Relaxed structures from a DFT study of the Σ3 (22-1)/(001)[1-10] asymmetric tilt grain boundary in fluorite NiSi2

They can include metastable forms and reference structures, such as a clean host or a free molecule. Learned potentials proposed many of the starting structures, and made any amorphous part.

One form of the boundary (33 Ni and 66 Si atoms), relaxed in r2SCAN:
99
Lattice="3.8085 0 0 0 11.4256 -0.0022 -1.9043 -3.1058 30.1157" pbc="T T T"
Ni 1.904 5.713 0
Si 0 6.989 0.392
Si 1.904 1.27 0.466
Ni 0 2.524 0.957
Si 0 9.529 1.303
Si 1.904 3.808 1.369
Ni 1.904 10.788 1.778
Si 1.904 6.335 2.237
Si 0 0.627 2.302
Ni 0 7.611 2.599
Si 1.904 8.862 3.099
Si 0 3.161 3.223
Ni 1.904 4.442 3.593
Si 1.904 0.041 4.026
Si 0 5.737 4.012
Ni 0 1.262 4.56
Si 0 8.271 4.862
Si 1.904 2.535 5.029
Ni 1.904 9.551 5.241
Si 1.904 5.104 5.845
Si 0 10.792 5.922
Ni 0 6.409 6.161
Si 0 1.81 6.988
Si 1.904 7.572 7.088
Ni 1.904 3.202 7.192
Si 1.904 9.959 7.435
Si 0 4.493 7.517
Ni 0 -0.403 8.285
Ni 0 7.026 8.507
Si 1.904 3.189 9.518
Si 0 9.011 9.623
Si 1.904 -0.525 9.699
Si 0 1.459 9.686
Si 1.904 7.019 9.738
Si 0 5.131 9.789
Ni 1.904 8.986 11.043
Ni 1.904 1.321 11.073
Ni 1.904 5.018 11.068
Si 1.904 7.022 12.317
Si 1.904 -0.577 12.411
Si 0 1.307 12.378
Si 1.904 3.177 12.435
Si 0 5.058 12.406
Si 0 8.96 12.355
Ni 0 7.019 13.655
Ni 0 -0.582 13.754
Ni 0 3.176 13.783
Si 0 5.131 15.034
Si 1.904 7.023 14.999
Si 0 8.904 15.025
Si 1.904 -0.59 15.09
Si 0 1.291 15.116
Si 1.904 3.183 15.081
Ni 1.904 5.138 16.332
Ni 1.904 8.896 16.361
Ni 1.904 1.295 16.461
Si 1.904 3.256 17.709
Si 0 5.137 17.68
Si 1.904 7.007 17.737
Si 0 8.891 17.704
Si 1.904 -0.646 17.76
Si 0 1.292 17.798
Ni 0 3.296 19.047
Ni 0 6.993 19.042
Ni 0 -0.672 19.072
Si 1.904 3.183 20.326
Si 0 1.295 20.377
Si 1.904 6.855 20.429
Si 0 8.839 20.416
Si 1.904 -0.697 20.492
Si 0 5.125 20.597
Ni 1.904 1.288 21.608
Ni 1.904 8.717 21.83
Si 1.904 3.821 22.598
Si 0 -1.645 22.68
Ni 0 5.112 22.923
Si 0 0.742 23.027
Si 1.904 6.504 23.127
Ni 1.904 1.905 23.954
Si 1.904 -2.478 24.193
Si 0 3.21 24.27
Ni 0 -1.237 24.874
Si 0 5.779 25.086
Si 1.904 0.043 25.253
Ni 1.904 7.052 25.555
Si 1.904 2.577 26.104
Si 0 8.273 26.09
Ni 0 3.872 26.522
Si 1.904 5.153 26.892
Si 0 -0.548 27.016
Ni 1.904 0.703 27.516
Si 1.904 7.687 27.813
Si 0 1.979 27.878
Ni 0 -2.474 28.338
Si 0 4.507 28.746
Si 1.904 -1.215 28.812
Ni 1.904 5.79 29.158
Si 0 7.044 29.649
Si 1.904 1.325 29.723

One form of the boundary (30 Ni and 60 Si atoms), relaxed in r2SCAN:
90
Lattice="3.8085 0 0 0 11.4256 0.0032 0 -1.5814 27.6342" pbc="T T T"
Si 2.856 2.837 0.035
Ni 2.856 9.877 0.374
Si 2.856 5.38 0.93
Si 0.952 11.103 0.968
Ni 0.952 6.671 1.29
Si 2.856 7.939 1.695
Si 0.952 2.189 1.881
Ni 2.856 3.466 2.264
Si 0.952 4.761 2.647
Si 2.856 10.506 2.643
Ni 0.952 0.306 3.251
Si 0.952 7.276 3.573
Si 2.856 1.594 3.695
Ni 2.856 8.57 3.844
Si 0.952 9.799 4.53
Si 2.856 4.136 4.559
Ni 0.952 5.381 4.8
Si 2.856 6.661 5.359
Si 0.952 0.821 5.625
Ni 2.856 2.24 5.895
Si 2.856 9.408 6.005
Si 0.952 3.542 6.187
Ni 2.856 0.046 7.059
Ni 2.856 7.643 7.393
Si 2.856 2.041 8.274
Si 0.952 0.132 8.378
Si 0.952 4.075 8.467
Si 2.856 5.724 8.55
Si 2.856 9.644 8.482
Si 0.952 7.725 8.559
Ni 0.952 2.103 9.704
Ni 0.952 9.74 9.834
Ni 0.952 5.837 9.974
Si 0.952 0.209 11.103
Si 2.856 2.075 11.078
Si 0.952 7.813 11.132
Si 2.856 9.719 11.145
Si 0.952 3.922 11.197
Si 2.856 5.852 11.209
Ni 2.856 0.191 12.475
Ni 2.856 3.921 12.535
Ni 2.856 7.812 12.458
Si 0.952 0.16 13.819
Si 0.952 3.952 13.845
Si 2.856 5.9 13.789
Si 0.952 7.81 13.783
Si 2.856 9.692 13.815
Si 2.856 2.042 13.852
Ni 0.952 5.931 15.1
Ni 0.952 2.04 15.177
Ni 0.952 9.661 15.16
Si 0.952 4 16.426
Si 2.856 5.93 16.438
Si 0.952 0.133 16.489
Si 2.856 2.039 16.502
Si 2.856 9.643 16.532
Si 0.952 7.777 16.557
Ni 2.856 4.015 17.661
Ni 2.856 0.112 17.801
Ni 2.856 7.749 17.931
Si 2.856 2.127 19.076
Si 0.952 4.128 19.085
Si 0.952 0.208 19.153
Si 2.856 5.777 19.167
Si 2.856 9.72 19.257
Si 0.952 7.811 19.361
Ni 0.952 2.209 20.241
Ni 0.952 9.807 20.576
Si 2.856 6.31 21.447
Si 0.952 0.444 21.63
Ni 0.952 7.613 21.74
Si 2.856 9.031 22.01
Si 0.952 3.191 22.275
Ni 2.856 4.471 22.834
Si 2.856 0.053 23.105
Si 0.952 5.716 23.076
Ni 0.952 1.282 23.791
Si 0.952 8.258 23.94
Si 2.856 2.576 24.062
Ni 2.856 9.546 24.383
Si 0.952 -0.653 24.992
Si 2.856 5.092 24.988
Ni 0.952 6.386 25.371
Si 2.856 7.663 25.754
Si 0.952 1.913 25.94
Ni 2.856 3.181 26.344
Si 2.856 -1.251 26.666
Si 0.952 4.472 26.704
Ni 0.952 -0.025 27.261
Si 0.952 7.015 27.6

One form of the boundary (33 Ni and 66 Si atoms), relaxed in r2SCAN:
99
Lattice="3.8085 0 0 0 11.4256 0.003 -1.9043 0.3612 30.3243" pbc="T T T"
Ni 1.904 5.713 0
Si 0 6.989 0.4
Si 1.904 1.27 0.451
Ni 0 2.523 0.951
Si 0 9.536 1.31
Si 1.904 3.804 1.365
Ni 1.904 10.811 1.776
Si 1.904 6.333 2.242
Si 0 0.638 2.311
Ni 0 7.62 2.621
Si 1.904 8.874 3.065
Si 0 3.16 3.218
Ni 1.904 4.434 3.595
Si 0 5.717 3.985
Si 1.904 11.463 4.013
Ni 0 1.276 4.592
Si 0 8.235 4.911
Si 1.904 2.563 5.032
Ni 1.904 9.522 5.21
Si 1.904 5.103 5.893
Si 0 10.763 5.866
Ni 0 6.344 6.138
Si 1.904 7.616 6.715
Si 0 1.792 6.97
Ni 1.904 3.21 7.235
Si 1.904 10.382 7.353
Si 0 4.51 7.529
Ni 1.904 1.019 8.401
Ni 1.904 8.615 8.741
Si 1.904 3.014 9.617
Si 0 1.105 9.722
Si 0 5.046 9.809
Si 1.904 10.617 9.827
Si 1.904 6.695 9.893
Si 0 8.698 9.905
Ni 0 3.075 11.047
Ni 0 10.713 11.178
Ni 0 6.808 11.316
Si 0 1.182 12.448
Si 1.904 3.047 12.422
Si 0 4.894 12.54
Si 0 8.785 12.475
Si 1.904 10.692 12.491
Si 1.904 6.823 12.553
Ni 1.904 1.163 13.82
Ni 1.904 8.783 13.801
Ni 1.904 4.892 13.879
Si 1.904 6.872 15.133
Si 0 8.781 15.127
Si 0 1.132 15.165
Si 1.904 3.014 15.198
Si 0 4.923 15.191
Si 1.904 10.663 15.159
Ni 0 6.903 16.445
Ni 0 3.012 16.524
Ni 0 10.632 16.504
Si 0 1.103 17.833
Si 1.904 3.01 17.849
Si 0 4.972 17.771
Si 1.904 6.901 17.784
Si 0 8.748 17.902
Si 1.904 10.613 17.876
Ni 1.904 4.987 19.008
Ni 1.904 1.082 19.146
Ni 1.904 8.719 19.277
Si 1.904 3.097 20.42
Si 0 5.1 20.431
Si 0 1.178 20.497
Si 1.904 6.748 20.516
Si 1.904 10.69 20.602
Si 0 8.781 20.707
Ni 0 3.179 21.583
Ni 0 10.776 21.923
Si 1.904 7.285 22.796
Si 0 1.413 22.971
Ni 0 8.584 23.089
Si 1.904 10.003 23.354
Si 0 4.179 23.61
Ni 1.904 5.451 24.186
Si 0 6.692 24.432
Si 1.904 1.031 24.458
Ni 0 2.272 25.114
Si 0 9.231 25.292
Si 1.904 3.559 25.413
Ni 1.904 10.519 25.733
Si 0 0.332 26.311
Si 1.904 6.078 26.339
Ni 0 7.361 26.729
Si 1.904 8.635 27.106
Si 0 2.92 27.259
Ni 1.904 4.175 27.703
Si 1.904 11.157 28.013
Si 0 5.462 28.082
Ni 0 0.984 28.548
Si 1.904 2.259 29.014
Si 0 7.991 28.959
Ni 1.904 9.272 29.373
Si 1.904 4.806 29.925
Si 0 10.525 29.873

One form of the boundary (64 Ni and 128 Si atoms), relaxed in r2SCAN:
192
Lattice="7.6171 0 0 0 11.4256 -0.0037 0 -3.667 29.1595" pbc="T T T"
Ni 1.904 5.713 0
Ni 5.713 5.703 -0.001
Si 1.915 1.26 0.414
Si 5.702 1.26 0.414
Si 0 6.964 0.517
Si 3.809 6.98 0.478
Ni 0 2.539 0.777
Ni 3.809 2.531 0.841
Si 1.907 3.791 1.301
Si 5.71 3.791 1.301
Si 3.809 9.524 1.393
Si 0 9.525 1.456
Ni 1.926 10.807 1.814
Ni 5.691 10.807 1.814
Si 0 0.643 2.155
Si 3.809 0.68 2.27
Si 1.896 6.376 2.255
Si 5.721 6.376 2.255
Ni 3.809 7.628 2.703
Ni 0 7.605 2.766
Si 0 3.201 3.032
Si 3.809 3.186 3.075
Si 1.901 8.879 3.22
Si 5.717 8.879 3.22
Ni 1.905 4.446 3.491
Ni 5.712 4.446 3.491
Si 3.809 5.751 4.049
Si 1.919 0.036 4.053
Si 5.698 0.036 4.053
Si 0 5.709 4.156
Ni 0 1.298 4.282
Ni 3.809 1.383 4.505
Si 1.782 2.555 5.039
Si 5.835 2.555 5.039
Si 3.809 8.243 5.055
Si 0 8.152 5.205
Ni 1.885 9.57 5.372
Ni 5.733 9.57 5.372
Si 3.809 -0.662 5.739
Si 0 -0.571 5.691
Si 2.047 4.902 5.724
Si 5.57 4.902 5.724
Ni 3.809 6.34 6.265
Ni 0 5.902 6.493
Ni 0 2.033 6.621
Si 3.809 2.249 6.616
Ni 3.809 4.295 7.567
Si 1.848 9.56 7.716
Si 5.769 9.56 7.716
Si 0 3.989 7.847
Si 0 0.128 7.94
Si 3.809 0.133 7.947
Si 1.847 2.047 7.936
Si 5.77 2.047 7.936
Si 2.005 5.818 7.92
Si 5.612 5.818 7.92
Si 0 7.776 7.87
Si 3.809 7.938 7.894
Ni 1.905 0.004 9.221
Ni 5.712 0.004 9.221
Ni 1.864 3.909 9.285
Ni 5.754 3.909 9.285
Ni 1.897 7.691 9.263
Ni 5.72 7.691 9.263
Si 1.909 1.976 10.537
Si 5.708 1.976 10.537
Si 3.809 3.908 10.481
Si 0 0.041 10.578
Si 3.809 0.037 10.574
Si 0 3.901 10.576
Si 1.9 5.789 10.594
Si 5.717 5.789 10.594
Si 0 7.682 10.566
Si 3.809 7.69 10.55
Si 1.902 9.574 10.588
Si 5.715 9.574 10.588
Ni 0 1.963 11.896
Ni 3.809 1.969 11.882
Ni 0 5.795 11.948
Ni 3.809 5.799 11.917
Ni 0 9.58 11.946
Ni 3.809 9.575 11.941
Si 0 0.071 13.243
Si 3.809 0.071 13.236
Si 1.91 1.975 13.225
Si 5.708 1.975 13.225
Si 0 3.87 13.239
Si 3.809 3.876 13.208
Si 1.906 9.578 13.25
Si 5.711 9.578 13.25
Si 1.913 5.783 13.253
Si 5.704 5.783 13.253
Si 0 7.685 13.27
Si 3.809 7.68 13.263
Ni 1.907 0.069 14.562
Ni 5.71 0.069 14.562
Ni 1.915 3.875 14.579
Ni 5.703 3.875 14.579
Ni 1.907 7.68 14.597
Ni 5.71 7.68 14.597
Si 1.906 -1.829 15.908
Si 5.711 -1.829 15.908
Si 0 0.064 15.888
Si 3.809 0.07 15.896
Si 1.913 1.967 15.905
Si 5.704 1.967 15.905
Si 0 3.879 15.92
Si 1.91 5.774 15.933
Si 5.708 5.774 15.933
Si 0 7.678 15.915
Si 3.809 7.678 15.922
Si 3.809 3.874 15.95
Ni 0 -1.831 17.213
Ni 3.809 -1.826 17.217
Ni 3.809 1.95 17.242
Ni 0 1.954 17.21
Ni 0 5.786 17.263
Ni 3.809 5.78 17.276
Si 1.902 -1.825 18.571
Si 5.715 -1.825 18.571
Si 0 0.067 18.592
Si 3.809 0.059 18.608
Si 1.9 1.961 18.564
Si 5.717 1.961 18.564
Si 0 3.848 18.582
Si 1.909 5.773 18.621
Si 5.708 5.773 18.621
Si 0 7.708 18.581
Si 3.809 7.713 18.584
Si 3.809 3.841 18.677
Ni 1.897 0.058 19.895
Ni 5.72 0.058 19.895
Ni 1.864 3.84 19.873
Ni 5.754 3.84 19.873
Ni 1.905 7.745 19.938
Ni 5.712 7.745 19.938
Si 2.005 1.931 21.238
Si 5.612 1.931 21.238
Si 1.847 5.702 21.222
Si 5.77 5.702 21.222
Si 0 7.621 21.218
Si 3.809 7.617 21.212
Si 3.809 -0.189 21.264
Si 0 -0.027 21.289
Si 0 3.761 21.311
Si 1.848 -1.811 21.442
Si 5.769 -1.811 21.442
Ni 3.809 3.454 21.591
Si 3.809 5.5 22.542
Ni 0 5.716 22.538
Ni 0 1.847 22.665
Ni 3.809 1.409 22.893
Si 2.047 2.847 23.434
Si 5.57 2.847 23.434
Si 3.809 8.412 23.419
Si 0 8.321 23.467
Ni 1.885 -1.82 23.786
Ni 5.733 -1.82 23.786
Si 0 -0.403 23.953
Si 3.809 -0.494 24.103
Si 1.782 5.195 24.119
Si 5.835 5.195 24.119
Ni 3.809 6.366 24.654
Ni 0 6.451 24.876
Si 0 2.04 25.002
Si 3.809 1.998 25.109
Si 1.919 7.714 25.105
Si 5.698 7.714 25.105
Ni 1.905 3.303 25.667
Ni 5.712 3.303 25.667
Si 1.901 -1.13 25.938
Si 5.717 -1.13 25.938
Si 0 4.548 26.127
Si 3.809 4.563 26.084
Ni 0 0.144 26.393
Ni 3.809 0.121 26.455
Si 1.896 1.373 26.903
Si 5.721 1.373 26.903
Si 3.809 7.07 26.888
Si 0 7.106 27.003
Ni 1.926 -3.058 27.345
Ni 5.691 -3.058 27.345
Si 0 -1.776 27.702
Si 3.809 -1.775 27.765
Si 1.907 3.958 27.858
Si 5.71 3.958 27.858
Ni 3.809 5.218 28.317
Ni 0 5.21 28.382
Si 0 0.785 28.641
Si 3.809 0.769 28.681
Si 1.915 6.489 28.744
Si 5.702 6.489 28.744

One form of the boundary (30 Ni and 60 Si atoms), relaxed in r2SCAN:
90
Lattice="3.8085 0 0 0 11.4256 -0.004 0 2.2007 27.4274" pbc="T T T"
Ni 1.904 0 0
Si 0 1.275 0.373
Si 1.904 6.99 0.499
Ni 0 8.264 0.99
Si 0 3.836 1.274
Si 1.904 9.542 1.401
Ni 1.904 5.066 1.754
Si 1.904 0.671 2.196
Si 0 6.293 2.321
Ni 0 1.935 2.541
Si 1.904 3.181 3.118
Si 0 8.903 3.236
Ni 1.904 10.249 3.618
Si 0 11.544 4.024
Si 1.904 5.602 4.196
Ni 0 6.965 4.476
Si 0 2.444 4.831
Si 1.904 8.18 4.846
Ni 1.904 3.578 5.325
Si 1.904 11.046 5.773
Si 0 6.732 6.844
Si 1.904 1.701 6.932
Ni 0 3.041 7.004
Si 1.904 4.948 7.106
Si 1.904 8.716 7.12
Si 0 10.573 7.153
Ni 0 1.027 8.433
Ni 0 8.628 8.393
Ni 0 5.031 8.467
Si 0 3.006 9.551
Si 1.904 1.089 9.682
Si 1.904 4.937 9.721
Si 0 10.61 9.717
Si 0 6.819 9.792
Si 1.904 8.675 9.754
Ni 1.904 2.999 11.003
Ni 1.904 6.831 11.145
Ni 1.904 10.595 11.065
Si 0 2.984 12.311
Si 1.904 1.106 12.351
Si 1.904 4.876 12.358
Si 0 6.823 12.422
Si 1.904 8.733 12.436
Si 0 10.619 12.394
Ni 0 4.873 13.678
Ni 0 8.744 13.75
Ni 0 12.521 13.71
Si 0 2.998 15.034
Si 1.904 4.883 14.992
Si 0 6.794 15.006
Si 1.904 8.741 15.07
Si 0 10.633 15.117
Si 1.904 12.511 15.078
Ni 1.904 6.786 16.283
Ni 1.904 3.021 16.363
Ni 1.904 10.618 16.425
Si 0 6.798 17.636
Si 0 3.006 17.711
Si 1.904 4.942 17.674
Si 1.904 8.68 17.708
Si 1.904 12.527 17.746
Si 0 10.61 17.877
Ni 0 4.988 19.035
Ni 0 8.586 18.961
Ni 0 12.59 18.995
Si 0 3.043 20.275
Si 1.904 4.901 20.308
Si 1.904 8.669 20.322
Ni 0 10.576 20.424
Si 1.904 11.916 20.496
Si 0 6.885 20.585
Si 1.904 2.571 21.655
Ni 1.904 10.039 22.103
Si 1.904 5.437 22.582
Si 0 11.173 22.597
Ni 0 6.652 22.952
Si 1.904 8.014 23.233
Si 0 2.073 23.404
Ni 1.904 3.368 23.81
Si 0 4.713 24.192
Si 1.904 10.436 24.311
Ni 0 11.682 24.887
Si 0 7.324 25.108
Si 1.904 12.945 25.232
Ni 1.904 8.551 25.674
Si 1.904 4.074 26.027
Si 0 9.781 26.154
Ni 0 5.353 26.438
Si 1.904 6.626 26.929
Si 0 12.342 27.055
